Relaxed crystal structures

CdGa4O7 (C2/c), relaxed in r2SCAN:
{"group": "C2/c", "cell": {"a": 12.927, "b": 9.095, "c": 5.589, "beta": 104.55}, "sites": [["Cd", "4e", 0, 0.2154, 0.25], ["Ga", "8f", 0.1225, 0.436, 0.7365], ["Ga", "8f", 0.1547, 0.0839, 0.8202], ["O", "4e", 0, 0.465, 0.25], ["O", "8f", 0.1122, 0.0724, 0.1086], ["O", "8f", 0.1112, 0.2472, 0.6331], ["O", "8f", 0.1961, 0.4403, 0.0713]]}

BaIn4O7 (C2/c), relaxed in r2SCAN:
{"group": "C2/c", "cell": {"a": 14.992, "b": 10.414, "c": 6.119, "beta": 108.9}, "sites": [["Ba", "4e", 0, 0.1608, 0.25], ["In", "8f", 0.1086, 0.4384, 0.6802], ["In", "8f", 0.1733, 0.0931, 0.8177], ["O", "4e", 0, 0.4603, 0.25], ["O", "8f", 0.114, 0.0416, 0.0616], ["O", "8f", 0.1189, 0.2501, 0.6245], ["O", "8f", 0.1836, 0.4381, 0.0406]]}

BaIn4O7 (Cmcm), relaxed in r2SCAN:
{"group": "Cmcm", "cell": {"a": 3.296, "b": 10.773, "c": 19.051}, "sites": [["Ba", "4c", 0, 0.8222, 0.25], ["In", "8f", 0, 0.304, 0.0674], ["In", "8f", 0, 0.5683, 0.1431], ["O", "8f", 0, 0.6735, 0.0431], ["O", "8f", 0, 0.93, 0.1101], ["O", "8f", 0, 0.1968, 0.162], ["O", "4c", 0, 0.508, 0.25]]}

BaIn4O7 (Cmcm), relaxed in HSEsol:
{"group": "Cmcm", "cell": {"a": 3.259, "b": 10.672, "c": 18.836}, "sites": [["Ba", "4c", 0, 0.8223, 0.25], ["In", "8f", 0, 0.3043, 0.0675], ["In", "8f", 0, 0.5686, 0.1433], ["O", "8f", 0, 0.6739, 0.0432], ["O", "8f", 0, 0.9303, 0.11], ["O", "8f", 0, 0.1969, 0.1622], ["O", "4c", 0, 0.5074, 0.25]]}

HgB4O7 (Pmn21), relaxed in r2SCAN:
{"group": "Pmn2_1", "cell": {"a": 10.678, "b": 4.39, "c": 4.194}, "sites": [["Hg", "2a", 0, 0.3193, 0], ["B", "4b", 0.3796, 0.1735, 0.9925], ["B", "4b", 0.249, 0.6741, 0.9709], ["O", "2a", 0, 0.7259, 0.3837], ["O", "4b", 0.3601, 0.8536, -0.0816], ["O", "4b", 0.3658, 0.2287, 0.3313], ["O", "4b", 0.2227, 0.6354, 0.3275]]}

BaGa4O7 (P63/m), relaxed in r2SCAN:
{"group": "P6_3/m", "cell": {"a": 5.08, "c": 13.706}, "sites": [["Ba", "2c", "1/3", "2/3", 0.25], ["Ga", "4f", "1/3", "2/3", 0.9933], ["Ga", "4e", 0, 0, 0.115], ["O", "2a", 0, 0, 0.25], ["O", "12i", 0.3481, -0.0076, 0.081]]}

HgAl4O7 (C2/c), relaxed in r2SCAN:
{"group": "C2/c", "cell": {"a": 12.759, "b": 8.948, "c": 5.449, "beta": 106.21}, "sites": [["Hg", "4e", 0, 0.208, 0.25], ["Al", "8f", 0.1227, 0.4387, 0.7399], ["Al", "8f", 0.1595, 0.0831, 0.8094], ["O", "4e", 0, 0.4774, 0.25], ["O", "8f", 0.116, 0.0606, 0.0845], ["O", "8f", 0.119, 0.2519, 0.6508], ["O", "8f", 0.1955, 0.4473, 0.074]]}
